Relaxed structures from a DFT study of these cases:
- Mo(CO)6 adsorbed on a full inhibitor layer of hexafluoroacetylacetone (enol) (bound by Hhfac → C5HO2F6* + ½ H2; 2.0 per nm²) on bare W(110)
- the reaction Mo(CO)6 → Mo(CO)5* + CO* at a full inhibitor layer of hexafluoroacetylacetone (enol) (bound by Hhfac → C5HO2F6* + ½ H2; 2.0 per nm²) on bare W(110)
- the reaction [C5HF6O2]* + Mo(CO)6 → [C5HF6O2]Mo(CO)5* + CO at a full inhibitor layer of hexafluoroacetylacetone (enol) (bound by Hhfac → C5HO2F6* + ½ H2; 2.0 per nm²) on bare W(110)
- Mo(CO)6 adsorbed on a full inhibitor layer of hexafluoroacetylacetone (enol) (bound by Hhfac → C5HO2F6* + ½ H2; 2.0 per nm²), less one molecule per cell, on bare W(110)

They can include metastable forms and reference structures, such as a clean host or a free molecule. Learned potentials proposed many of the starting structures, and made any amorphous part.

A slab (C21F18H3MoO12W84), relaxed in r2SCAN+rVV10 with the first 42 atoms held:
139
Lattice="12.9382 0 0 -5.9863 11.47 0 0 0 27.5" pbc="T T F"
W 3.862 0.273 6
W 11.586 0.819 6
W 6.373 1.365 6
W 1.159 1.912 6
W 8.883 2.458 6
W 3.669 3.004 6
W -1.545 3.55 6
W 6.179 4.096 6
W 0.965 4.643 6
W 8.69 5.189 6
W 3.476 5.735 6
W -1.738 6.281 6
W 5.986 6.827 6
W 0.772 7.374 6
W 8.497 7.92 6
W 3.283 8.466 6
W -1.931 9.012 6
W 5.793 9.558 6
W 0.579 10.104 6
W -4.635 10.651 6
W 3.09 11.197 6
W 0 0 8.235
W 7.724 0.546 8.235
W 2.51 1.092 8.235
W 10.235 1.639 8.235
W 5.021 2.185 8.235
W -0.193 2.731 8.235
W 7.531 3.277 8.235
W 2.317 3.823 8.235
W 10.042 4.37 8.235
W 4.828 4.916 8.235
W -0.386 5.462 8.235
W 7.338 6.008 8.235
W 2.124 6.554 8.235
W -3.09 7.101 8.235
W 4.635 7.647 8.235
W -0.579 8.193 8.235
W 7.145 8.739 8.235
W 1.931 9.285 8.235
W -3.283 9.832 8.235
W 4.441 10.378 8.235
W -0.772 10.924 8.235
W 11.585 0.824 10.433
W 6.177 4.102 10.443
W 8.67 5.195 10.444
W 5.991 6.814 10.45
W 0.756 7.382 10.447
W 5.767 9.569 10.432
W 0.573 10.112 10.446
W 3.858 0.27 10.484
W 6.378 1.375 10.489
W 1.161 1.903 10.493
W 8.89 2.462 10.522
W 3.666 3.003 10.478
W -1.545 3.534 10.511
W 0.967 4.627 10.49
W 3.472 5.731 10.507
W -1.735 6.26 10.455
W 8.52 7.931 10.472
W 3.271 8.441 10.503
W -1.922 9.02 10.467
W -4.621 10.647 10.502
W 3.071 11.191 10.494
W -0.568 8.189 12.538
W 4.995 2.168 12.611
W 4.832 4.876 12.642
W 7.333 5.998 12.589
W 7.11 8.706 12.609
W 4.496 10.375 12.596
W 7.74 0.506 12.65
W 2.558 1.089 12.678
W 10.293 1.513 12.739
W -0.198 2.752 12.676
W 7.496 3.324 12.731
W 2.268 3.773 12.699
W 10.01 4.495 12.663
W -0.385 5.503 12.683
W 2.018 6.521 12.694
W -3.116 7.108 12.663
W 4.751 7.615 12.694
W -3.168 9.837 12.725
W -0.724 10.923 12.69
W 6.915 11.415 12.667
W 1.915 9.256 12.759
O 8.76 1.418 14.22
O 4.345 6.286 14.246
O 4.264 9.035 14.196
O 11.249 2.607 14.261
O -3.602 8.497 14.32
O -3.7 11.277 14.303
C 10.558 3.777 14.645
C 7.959 8.566 14.632
C -5.082 11.224 14.644
C 8.174 2.627 14.69
C 9.106 3.76 14.717
C 2.992 6.336 14.651
C 2.334 7.645 14.725
C 2.931 8.996 14.698
C 7.294 9.864 14.701
F 7.322 6.249 14.973
O -0.943 10.778 14.984
F 2.5 4.038 15.119
F -0.472 5.137 15.061
H 6.341 9.813 15.218
H 8.719 4.601 15.279
H 1.427 7.603 15.323
F 0.909 1.924 15.609
C 7.542 7.503 15.611
C -1.621 4.576 15.654
C 2.74 5.299 15.709
C 0.584 0.634 15.825
F 6.531 1.414 15.889
C 7.426 2.417 15.973
C 2.886 9.72 16.01
F 3.49 10.91 15.971
F 12.216 0.577 16.117
F -2.312 5.605 16.131
C -1.176 10.662 16.114
F 6.403 7.763 16.232
F 6.758 3.532 16.318
F 1.602 9.907 16.385
F 3.796 5.101 16.493
F 1.685 5.548 16.468
F 8.483 7.219 16.507
F -1.154 3.859 16.67
F 1.255 0.274 16.942
F 8.251 2.113 16.995
F 3.482 9.012 16.997
O -0.251 7.518 17.614
C -0.683 8.55 17.846
O 3.503 1.996 18.116
C -3.351 9.703 18.083
Mo -1.431 10.44 18.112
C 3.854 0.913 18.154
O -4.409 9.301 18.227
C 0.45 11.157 18.538
O 7.455 0.061 18.885
C -1.587 10.204 20.16
O -1.664 10.068 21.288

A slab (C21F18H3MoO12W84), relaxed in r2SCAN+rVV10 with the first 42 atoms held:
139
Lattice="12.9382 0 0 -5.9863 11.47 0 0 0 27.5" pbc="T T F"
W 3.862 0.273 6
W 11.586 0.819 6
W 6.373 1.365 6
W 1.159 1.912 6
W 8.883 2.458 6
W 3.669 3.004 6
W -1.545 3.55 6
W 6.179 4.096 6
W 0.965 4.643 6
W 8.69 5.189 6
W 3.476 5.735 6
W -1.738 6.281 6
W 5.986 6.827 6
W 0.772 7.374 6
W 8.497 7.92 6
W 3.283 8.466 6
W -1.931 9.012 6
W 5.793 9.558 6
W 0.579 10.104 6
W -4.635 10.651 6
W 3.09 11.197 6
W 0 0 8.235
W 7.724 0.546 8.235
W 2.51 1.092 8.235
W 10.235 1.639 8.235
W 5.021 2.185 8.235
W -0.193 2.731 8.235
W 7.531 3.277 8.235
W 2.317 3.823 8.235
W 10.042 4.37 8.235
W 4.828 4.916 8.235
W -0.386 5.462 8.235
W 7.338 6.008 8.235
W 2.124 6.554 8.235
W -3.09 7.101 8.235
W 4.635 7.647 8.235
W -0.579 8.193 8.235
W 7.145 8.739 8.235
W 1.931 9.285 8.235
W -3.283 9.832 8.235
W 4.441 10.378 8.235
W -0.772 10.924 8.235
W 6.197 4.094 10.434
W 1.018 4.606 10.428
W 5.993 6.809 10.442
W 8.483 7.952 10.418
W 5.751 9.571 10.438
W 3.842 0.275 10.456
W 11.578 0.821 10.45
W 6.377 1.366 10.49
W 1.149 1.905 10.491
W 8.903 2.474 10.528
W 3.693 3.006 10.46
W -1.539 3.547 10.537
W 8.698 5.198 10.471
W 3.497 5.726 10.487
W -1.737 6.282 10.471
W 0.753 7.378 10.479
W 3.268 8.435 10.509
W -1.933 9.006 10.495
W 0.549 10.088 10.494
W -4.633 10.643 10.457
W 3.054 11.173 10.502
W 2.529 1.163 12.588
W 5.01 2.203 12.593
W 4.86 4.862 12.627
W -0.248 5.39 12.615
W 7.324 5.974 12.579
W -3.217 7.211 12.644
W 7.102 8.677 12.595
W 4.475 10.325 12.602
W 7.763 0.514 12.662
W 10.251 1.506 12.699
W -0.23 2.758 12.717
W 7.563 3.311 12.726
W 2.292 3.771 12.677
W 2.115 6.482 12.659
W 4.759 7.596 12.687
W -3.242 9.874 12.712
W -0.824 10.939 12.684
W 6.913 11.403 12.667
W -0.636 8.185 12.824
W 1.909 9.172 12.843
W 10.059 4.541 12.88
C -1.498 6.446 13.803
O -4.165 11.298 14.035
O 4.354 8.96 14.226
C 0.116 9.61 14.165
O 0.871 10.759 14.164
O 8.819 1.205 14.313
O 11.269 2.341 14.29
O 4.491 6.206 14.26
O -2.703 6.115 14.352
O -3.607 8.649 14.391
C 8.173 2.415 14.649
C 3.138 6.193 14.638
C 9.105 3.54 14.74
C 10.569 3.484 14.735
C 7.936 8.564 14.666
C 3.033 8.829 14.741
C 7.123 9.751 14.742
C -5.423 11.154 14.695
C 2.473 7.463 14.76
F 7.488 6.187 14.941
F 2.486 3.899 15.043
H 6.172 9.593 15.239
H 1.558 7.404 15.337
H 8.752 4.342 15.377
C 3.855 0.024 15.504
Mo -1.666 9.53 15.538
C 7.595 7.434 15.61
F 6.28 1.435 15.685
C 2.857 5.119 15.661
O 3.629 1.12 15.778
F 0.715 1.787 15.763
F -0.446 4.354 15.827
C 0.396 0.499 15.944
C 7.303 2.286 15.876
C -1.716 3.953 16.024
C 3.064 9.449 16.122
F 3.223 10.771 16.114
F 6.765 3.478 16.197
F 6.428 7.587 16.209
F 12.064 0.403 16.349
C -0.972 7.748 16.329
F 3.932 4.816 16.375
F 1.857 5.41 16.474
F 8.534 7.218 16.525
F -2.378 4.945 16.629
F 4.101 8.934 16.826
F 1.952 9.153 16.81
C -0.416 10.336 16.823
F 7.991 1.849 16.939
F 11.268 2.931 16.895
F 1.167 0.049 16.958
O -0.475 6.96 16.987
C -2.838 9.479 17.19
O 0.146 10.874 17.664
O -3.368 9.444 18.201

A slab (C21F18H3MoO12W84), relaxed in r2SCAN+rVV10 with the first 42 atoms held:
139
Lattice="12.9382 0 0 -5.9863 11.47 0 0 0 27.5" pbc="T T F"
W 3.862 0.273 6
W 11.586 0.819 6
W 6.373 1.365 6
W 1.159 1.912 6
W 8.883 2.458 6
W 3.669 3.004 6
W -1.545 3.55 6
W 6.179 4.096 6
W 0.965 4.643 6
W 8.69 5.189 6
W 3.476 5.735 6
W -1.738 6.281 6
W 5.986 6.827 6
W 0.772 7.374 6
W 8.497 7.92 6
W 3.283 8.466 6
W -1.931 9.012 6
W 5.793 9.558 6
W 0.579 10.104 6
W -4.635 10.651 6
W 3.09 11.197 6
W 0 0 8.235
W 7.724 0.546 8.235
W 2.51 1.092 8.235
W 10.235 1.639 8.235
W 5.021 2.185 8.235
W -0.193 2.731 8.235
W 7.531 3.277 8.235
W 2.317 3.823 8.235
W 10.042 4.37 8.235
W 4.828 4.916 8.235
W -0.386 5.462 8.235
W 7.338 6.008 8.235
W 2.124 6.554 8.235
W -3.09 7.101 8.235
W 4.635 7.647 8.235
W -0.579 8.193 8.235
W 7.145 8.739 8.235
W 1.931 9.285 8.235
W -3.283 9.832 8.235
W 4.441 10.378 8.235
W -0.772 10.924 8.235
W 3.813 0.296 10.446
W 6.177 4.096 10.424
W 8.695 5.19 10.449
W 6.02 6.807 10.438
W 3.317 8.421 10.441
W 5.782 9.564 10.435
W 11.569 0.811 10.464
W 6.36 1.37 10.474
W 1.136 1.919 10.494
W 8.892 2.433 10.517
W 3.656 3.011 10.468
W -1.537 3.552 10.53
W 0.968 4.631 10.481
W 3.482 5.72 10.487
W -1.721 6.294 10.5
W 0.759 7.384 10.48
W 8.536 7.928 10.473
W -1.929 9.029 10.47
W 0.554 10.109 10.465
W -4.638 10.649 10.479
W 3.057 11.162 10.498
W 2.511 1.127 12.629
W 4.995 2.223 12.63
W 7.526 3.284 12.611
W 4.837 4.88 12.608
W 7.36 5.988 12.595
W 2.104 6.504 12.645
W 4.778 7.578 12.642
W 7.156 8.691 12.598
W 4.524 10.316 12.637
W -0.882 10.996 12.604
W 7.7 0.496 12.743
W 10.179 1.457 12.707
W -0.223 2.797 12.704
W 2.252 3.779 12.695
W -3.121 7.077 12.67
W 2.1 9.169 12.75
W -3.202 9.842 12.746
W 6.928 11.41 12.675
W 10.029 4.456 12.759
W -0.359 5.526 12.784
W -0.566 8.332 12.794
C 0.617 10.019 13.788
O 11.062 2.654 14.111
O 4.428 6.239 14.233
O 4.584 8.932 14.249
O -3.801 11.275 14.222
O 0.376 11.213 14.334
O 8.739 1.172 14.411
C -0.885 7.085 14.394
O -3.618 8.482 14.403
C 7.997 2.352 14.576
C 8.803 3.585 14.551
C 3.077 6.337 14.625
C 10.278 3.677 14.746
C 2.512 7.685 14.701
C 7.921 8.552 14.667
C 3.235 8.98 14.659
C 7.262 9.848 14.745
C -5.146 11.208 14.679
O -0.452 5.952 14.804
F 7.298 6.218 14.94
F 5.625 2.161 15.077
F 2.544 4.051 15.084
H 8.366 4.38 15.141
H 6.3 9.795 15.242
H 1.606 7.727 15.301
C 6.904 2.309 15.645
C 7.437 7.472 15.607
F 1.096 1.86 15.687
C 2.766 5.317 15.685
Mo -1.76 8.692 15.801
C 0.647 0.608 15.895
C 3.221 9.786 15.948
C -1.738 10.749 15.897
F 4.135 10.769 15.902
F 6.25 7.712 16.127
F 12.293 0.681 16.225
C 10.642 3.751 16.204
F 2.043 10.343 16.206
O 4.224 0.339 16.327
F 6.81 3.458 16.322
F -0.999 3.924 16.438
F 1.683 5.578 16.391
F 7.042 1.321 16.505
F 3.788 5.109 16.51
F 8.285 7.181 16.588
F 10.286 2.591 16.805
F 9.934 4.723 16.798
F 1.314 0.133 16.965
C -1.653 7.093 17.021
C -0.209 8.902 16.974
F 3.549 9 16.995
C -2.953 9.141 17.321
O 0.582 8.938 17.809
O -1.423 6.423 17.92
O -3.588 9.342 18.252

A slab (C20F18H3MoO11W84), relaxed in r2SCAN+rVV10 with the first 42 atoms held:
137
Lattice="12.9382 0 0 -5.9863 11.47 0 0 0 27.5" pbc="T T F"
W 3.862 0.273 6
W 11.586 0.819 6
W 6.373 1.365 6
W 1.159 1.912 6
W 8.883 2.458 6
W 3.669 3.004 6
W -1.545 3.55 6
W 6.179 4.096 6
W 0.965 4.643 6
W 8.69 5.189 6
W 3.476 5.735 6
W -1.738 6.281 6
W 5.986 6.827 6
W 0.772 7.374 6
W 8.497 7.92 6
W 3.283 8.466 6
W -1.931 9.012 6
W 5.793 9.558 6
W 0.579 10.104 6
W -4.635 10.651 6
W 3.09 11.197 6
W 0 0 8.235
W 7.724 0.546 8.235
W 2.51 1.092 8.235
W 10.235 1.639 8.235
W 5.021 2.185 8.235
W -0.193 2.731 8.235
W 7.531 3.277 8.235
W 2.317 3.823 8.235
W 10.042 4.37 8.235
W 4.828 4.916 8.235
W -0.386 5.462 8.235
W 7.338 6.008 8.235
W 2.124 6.554 8.235
W -3.09 7.101 8.235
W 4.635 7.647 8.235
W -0.579 8.193 8.235
W 7.145 8.739 8.235
W 1.931 9.285 8.235
W -3.283 9.832 8.235
W 4.441 10.378 8.235
W -0.772 10.924 8.235
W 11.579 0.831 10.43
W 6.182 4.1 10.431
W 6 6.813 10.44
W 0.758 7.365 10.438
W 5.768 9.564 10.427
W 0.581 10.089 10.441
W 3.851 0.27 10.507
W 6.366 1.36 10.486
W 1.156 1.906 10.493
W 8.884 2.456 10.52
W 3.667 3.002 10.473
W -1.545 3.555 10.532
W 0.974 4.621 10.465
W 8.683 5.201 10.468
W 3.488 5.733 10.485
W -1.741 6.271 10.492
W 8.516 7.933 10.458
W 3.275 8.437 10.484
W -1.926 9.022 10.498
W -4.62 10.662 10.484
W 3.059 11.18 10.483
W 5.014 2.304 12.614
W 2.259 3.793 12.646
W 4.823 4.924 12.635
W 7.349 5.989 12.581
W 2.052 6.515 12.646
W -0.53 8.241 12.632
W 7.088 8.702 12.585
W 4.483 10.381 12.559
W 6.913 11.429 12.634
W 7.755 0.5 12.691
W 10.24 1.489 12.692
W -0.206 2.77 12.684
W 7.506 3.293 12.702
W 4.748 7.598 12.675
W -3.295 9.828 12.721
W -0.77 10.923 12.741
W 2.561 1.076 12.753
W 9.987 4.419 12.776
W -0.366 5.501 12.77
W -3.028 7.048 12.767
W 1.912 9.241 12.77
C 4.523 0.692 14.054
O 4.129 9.006 14.065
O 11.139 2.583 14.159
C -1.404 6.808 14.202
O 4.38 6.275 14.257
O -3.929 8.552 14.33
O -3.875 11.2 14.314
O 8.8 1.14 14.351
O 3.957 1.69 14.572
C 8.089 2.318 14.645
C 8.908 3.547 14.643
C 3.019 6.307 14.623
O -0.612 5.918 14.745
C 2.33 7.586 14.723
C 7.636 8.63 14.669
C 2.861 8.964 14.726
C 7.036 9.951 14.693
C -5.239 11.247 14.667
C 10.389 3.638 14.75
F 2.571 3.981 15.002
F 7.32 6.314 15.127
Mo -1.88 8.777 15.086
H 6.069 9.964 15.185
H 8.479 4.331 15.262
H 1.412 7.464 15.275
C 2.725 5.239 15.642
C 7.189 7.599 15.659
F 6.431 1.106 15.838
F 1.116 1.829 15.772
C 0.547 0.621 15.898
C 7.235 2.173 15.891
F 6.463 3.268 16.05
F 5.916 7.752 15.995
C 2.998 9.744 16.031
F 4.029 10.61 15.95
C -2.026 3.897 16.146
F 12.183 0.788 16.16
F -0.697 3.864 16.221
C -0.249 8.621 16.171
C -1.976 10.474 16.209
F 1.612 5.429 16.319
F 1.917 10.46 16.329
F 3.732 5.052 16.487
F -2.479 5.068 16.614
F 7.909 7.575 16.78
C -2.382 7.831 16.784
F 1.102 0.037 16.982
F 7.977 2.043 16.998
F 10.465 2.94 16.984
O 0.493 8.399 17.023
O -1.959 11.343 16.951
F 3.262 8.926 17.066
O -2.521 7.422 17.84

A slab (C16F12H2MoO10W84), relaxed in r2SCAN+rVV10 with the first 42 atoms held:
125
Lattice="12.9382 0 0 -5.9863 11.47 0 0 0 27.5" pbc="T T F"
W 3.862 0.273 6
W 11.586 0.819 6
W 6.373 1.365 6
W 1.159 1.912 6
W 8.883 2.458 6
W 3.669 3.004 6
W -1.545 3.55 6
W 6.179 4.096 6
W 0.965 4.643 6
W 8.69 5.189 6
W 3.476 5.735 6
W -1.738 6.281 6
W 5.986 6.827 6
W 0.772 7.374 6
W 8.497 7.92 6
W 3.283 8.466 6
W -1.931 9.012 6
W 5.793 9.558 6
W 0.579 10.104 6
W -4.635 10.651 6
W 3.09 11.197 6
W 0 0 8.235
W 7.724 0.546 8.235
W 2.51 1.092 8.235
W 10.235 1.639 8.235
W 5.021 2.185 8.235
W -0.193 2.731 8.235
W 7.531 3.277 8.235
W 2.317 3.823 8.235
W 10.042 4.37 8.235
W 4.828 4.916 8.235
W -0.386 5.462 8.235
W 7.338 6.008 8.235
W 2.124 6.554 8.235
W -3.09 7.101 8.235
W 4.635 7.647 8.235
W -0.579 8.193 8.235
W 7.145 8.739 8.235
W 1.931 9.285 8.235
W -3.283 9.832 8.235
W 4.441 10.378 8.235
W -0.772 10.924 8.235
W 11.572 0.826 10.444
W 5.76 9.571 10.446
W 3.854 0.261 10.476
W 6.377 1.369 10.452
W 1.16 1.882 10.477
W 8.887 2.467 10.47
W 3.676 3.003 10.469
W -1.538 3.554 10.48
W 6.189 4.091 10.472
W 0.971 4.618 10.476
W 8.685 5.217 10.464
W 3.486 5.733 10.499
W -1.744 6.276 10.492
W 5.994 6.81 10.462
W 0.754 7.354 10.46
W 8.501 7.933 10.476
W 3.272 8.447 10.505
W -1.943 8.989 10.469
W 0.563 10.092 10.451
W -4.637 10.635 10.504
W 3.079 11.191 10.483
W 7.727 0.566 12.602
W 5.009 2.164 12.607
W -0.167 2.662 12.63
W 7.482 3.26 12.628
W 2.339 3.778 12.641
W 7.328 5.971 12.64
W 7.091 8.697 12.605
W 4.472 10.393 12.621
W -0.721 10.934 12.593
W 2.586 1.081 12.655
W 10.191 1.596 12.706
W 9.966 4.318 12.662
W 4.813 4.897 12.679
W 2.026 6.498 12.677
W 4.731 7.634 12.718
W -0.553 8.273 12.654
W 1.902 9.251 12.745
W -3.179 9.821 12.728
W 6.91 11.411 12.709
W -0.388 5.466 12.811
W -3.101 7.074 12.768
C -1.397 6.954 14.201
O 4.173 9.066 14.208
O -3.65 11.225 14.242
C 10.04 3.18 14.338
O 4.297 6.307 14.278
O -3.681 8.54 14.333
C -0.46 4.106 14.393
C 7.88 8.605 14.617
O 0.044 2.998 14.703
C 2.936 6.362 14.667
C 2.268 7.654 14.739
O -0.827 8.043 14.678
C 2.831 9.011 14.701
C 7.257 9.924 14.653
C -5.013 11.233 14.669
O 10.074 2.072 14.887
F 7.291 6.32 15.049
F 2.628 4.04 15.122
H 6.32 9.931 15.203
Mo -2.03 5.218 15.306
H 1.32 7.612 15.271
C 7.417 7.603 15.63
C 2.646 5.314 15.701
F 3.142 11.073 15.811
C 0.894 0.435 16.021
C 2.699 9.815 15.965
F 1.656 1.531 16.091
F 6.217 7.87 16.126
C 9.142 4.788 16.223
F -0.37 0.745 16.334
F 1.463 5.47 16.288
F 1.419 9.863 16.359
F 3.585 5.248 16.641
F 8.272 7.442 16.637
C -1.575 6.557 16.746
C -1.294 4.056 16.766
O 8.227 4.381 16.773
F 3.417 9.271 16.972
F -4.642 11.065 16.985
O -0.831 3.441 17.607
O -1.323 7.29 17.584

A slab (C16F12H2MoO10W84), relaxed in r2SCAN+rVV10 with the first 42 atoms held:
125
Lattice="12.9382 0 0 -5.9863 11.47 0 0 0 27.5" pbc="T T F"
W 3.862 0.273 6
W 11.586 0.819 6
W 6.373 1.365 6
W 1.159 1.912 6
W 8.883 2.458 6
W 3.669 3.004 6
W -1.545 3.55 6
W 6.179 4.096 6
W 0.965 4.643 6
W 8.69 5.189 6
W 3.476 5.735 6
W -1.738 6.281 6
W 5.986 6.827 6
W 0.772 7.374 6
W 8.497 7.92 6
W 3.283 8.466 6
W -1.931 9.012 6
W 5.793 9.558 6
W 0.579 10.104 6
W -4.635 10.651 6
W 3.09 11.197 6
W 0 0 8.235
W 7.724 0.546 8.235
W 2.51 1.092 8.235
W 10.235 1.639 8.235
W 5.021 2.185 8.235
W -0.193 2.731 8.235
W 7.531 3.277 8.235
W 2.317 3.823 8.235
W 10.042 4.37 8.235
W 4.828 4.916 8.235
W -0.386 5.462 8.235
W 7.338 6.008 8.235
W 2.124 6.554 8.235
W -3.09 7.101 8.235
W 4.635 7.647 8.235
W -0.579 8.193 8.235
W 7.145 8.739 8.235
W 1.931 9.285 8.235
W -3.283 9.832 8.235
W 4.441 10.378 8.235
W -0.772 10.924 8.235
W 11.571 0.819 10.443
W 5.764 9.568 10.445
W 0.563 10.096 10.446
W 3.852 0.267 10.477
W 6.379 1.371 10.452
W 1.153 1.891 10.502
W 8.882 2.466 10.467
W 3.673 3.012 10.474
W -1.541 3.553 10.481
W 6.18 4.092 10.481
W 0.98 4.623 10.48
W 8.684 5.211 10.464
W 3.485 5.73 10.51
W -1.755 6.284 10.463
W 5.995 6.808 10.466
W 0.756 7.359 10.457
W 8.504 7.928 10.48
W 3.271 8.449 10.508
W -1.939 8.994 10.466
W -4.639 10.631 10.506
W 3.081 11.195 10.483
W 7.732 0.572 12.606
W 4.989 2.181 12.611
W -0.185 2.639 12.61
W 7.485 3.254 12.629
W 9.982 4.307 12.649
W 7.344 5.951 12.636
W 7.106 8.682 12.609
W 4.486 10.383 12.624
W -0.715 10.943 12.586
W 2.597 1.064 12.653
W 10.211 1.6 12.72
W 2.296 3.787 12.722
W 4.775 4.886 12.699
W -0.383 5.507 12.718
W 2.054 6.503 12.706
W 4.748 7.641 12.714
W -0.549 8.286 12.655
W 1.907 9.254 12.734
W -3.165 9.809 12.726
W 6.913 11.389 12.718
W -3.078 7.049 12.764
C 0.06 4.237 14.199
C -1.355 6.934 14.213
O 4.256 9.094 14.236
O -3.638 11.205 14.242
C 10.324 3.147 14.348
O 4.333 6.348 14.272
O -3.653 8.51 14.311
O 0.932 3.292 14.423
C 7.909 8.569 14.612
C 7.28 9.886 14.647
C 2.984 6.417 14.705
C 2.307 7.721 14.698
O -0.811 8.026 14.686
C 2.897 9.072 14.673
C -4.998 11.2 14.67
O 10.208 2.016 14.862
F 7.375 6.275 15.056
Mo -1.743 5.078 15.24
H 6.343 9.882 15.198
H 1.372 7.684 15.255
C 7.481 7.559 15.635
F 3.224 4.296 15.727
F 3.188 11.128 15.8
C 2.844 5.572 15.946
C 2.74 9.869 15.94
C 0.874 0.403 16.017
F 1.67 1.468 16.125
F 6.286 7.806 16.148
F -0.397 0.77 16.248
C 9.444 4.754 16.215
F 1.45 9.922 16.304
F 1.585 5.556 16.405
C -0.86 3.887 16.6
F 8.359 7.416 16.625
C -1.273 6.371 16.714
O 8.512 4.415 16.782
F 3.629 6.044 16.927
F 3.433 9.319 16.957
F -4.76 11.025 17.011
O -0.298 3.308 17.406
O -1.042 7.079 17.579

A slab (C16F12H2MoO10W84), relaxed in r2SCAN+rVV10 with the first 42 atoms held:
125
Lattice="12.9382 0 0 -5.9863 11.47 0 0 0 27.5" pbc="T T F"
W 3.862 0.273 6
W 11.586 0.819 6
W 6.373 1.365 6
W 1.159 1.912 6
W 8.883 2.458 6
W 3.669 3.004 6
W -1.545 3.55 6
W 6.179 4.096 6
W 0.965 4.643 6
W 8.69 5.189 6
W 3.476 5.735 6
W -1.738 6.281 6
W 5.986 6.827 6
W 0.772 7.374 6
W 8.497 7.92 6
W 3.283 8.466 6
W -1.931 9.012 6
W 5.793 9.558 6
W 0.579 10.104 6
W -4.635 10.651 6
W 3.09 11.197 6
W 0 0 8.235
W 7.724 0.546 8.235
W 2.51 1.092 8.235
W 10.235 1.639 8.235
W 5.021 2.185 8.235
W -0.193 2.731 8.235
W 7.531 3.277 8.235
W 2.317 3.823 8.235
W 10.042 4.37 8.235
W 4.828 4.916 8.235
W -0.386 5.462 8.235
W 7.338 6.008 8.235
W 2.124 6.554 8.235
W -3.09 7.101 8.235
W 4.635 7.647 8.235
W -0.579 8.193 8.235
W 7.145 8.739 8.235
W 1.931 9.285 8.235
W -3.283 9.832 8.235
W 4.441 10.378 8.235
W -0.772 10.924 8.235
W 11.571 0.819 10.443
W 5.764 9.568 10.445
W 0.563 10.096 10.445
W 3.852 0.267 10.477
W 6.379 1.371 10.452
W 1.153 1.891 10.501
W 8.882 2.466 10.467
W 3.673 3.012 10.474
W -1.541 3.552 10.481
W 6.18 4.092 10.48
W 0.98 4.622 10.479
W 8.684 5.212 10.464
W 3.485 5.73 10.51
W -1.755 6.284 10.462
W 5.995 6.808 10.466
W 0.756 7.359 10.457
W 8.504 7.928 10.48
W 3.272 8.449 10.508
W -1.938 8.994 10.466
W -4.639 10.631 10.506
W 3.081 11.196 10.484
W 7.731 0.573 12.606
W 4.988 2.182 12.611
W -0.186 2.64 12.61
W 7.485 3.254 12.629
W 9.982 4.307 12.648
W 7.342 5.95 12.635
W 7.106 8.682 12.61
W 4.486 10.383 12.624
W -0.716 10.942 12.586
W 2.597 1.065 12.654
W 10.21 1.599 12.721
W 2.296 3.788 12.722
W 4.774 4.887 12.701
W -0.384 5.508 12.717
W 2.054 6.504 12.705
W 4.748 7.642 12.713
W -0.55 8.286 12.656
W 1.907 9.254 12.732
W -3.164 9.811 12.726
W 6.914 11.388 12.718
W -3.079 7.048 12.765
C 0.057 4.238 14.198
C -1.356 6.932 14.213
O 4.259 9.095 14.239
O -3.638 11.206 14.243
C 10.319 3.148 14.348
O 4.33 6.349 14.272
O -3.652 8.512 14.31
O 0.931 3.296 14.422
C 7.911 8.568 14.613
C 7.28 9.885 14.648
C 2.98 6.419 14.705
C 2.307 7.725 14.698
O -0.812 8.024 14.687
C 2.899 9.074 14.671
C -4.999 11.2 14.67
O 10.205 2.016 14.862
F 7.377 6.274 15.057
Mo -1.75 5.079 15.241
H 6.343 9.88 15.199
H 1.372 7.69 15.255
C 7.487 7.558 15.636
F 3.219 4.299 15.727
F 3.184 11.134 15.792
C 2.836 5.574 15.945
C 2.739 9.876 15.935
C 0.871 0.408 16.015
F 1.669 1.471 16.121
F -0.399 0.778 16.241
C 9.442 4.749 16.224
F 6.295 7.805 16.157
F 1.449 9.927 16.299
F 1.574 5.556 16.396
C -0.866 3.89 16.599
F 8.371 7.413 16.621
C -1.29 6.372 16.716
O 8.513 4.414 16.796
F 3.614 6.048 16.931
F 3.432 9.33 16.955
F -4.768 11.032 17.013
O -0.305 3.312 17.406
O -1.067 7.079 17.584
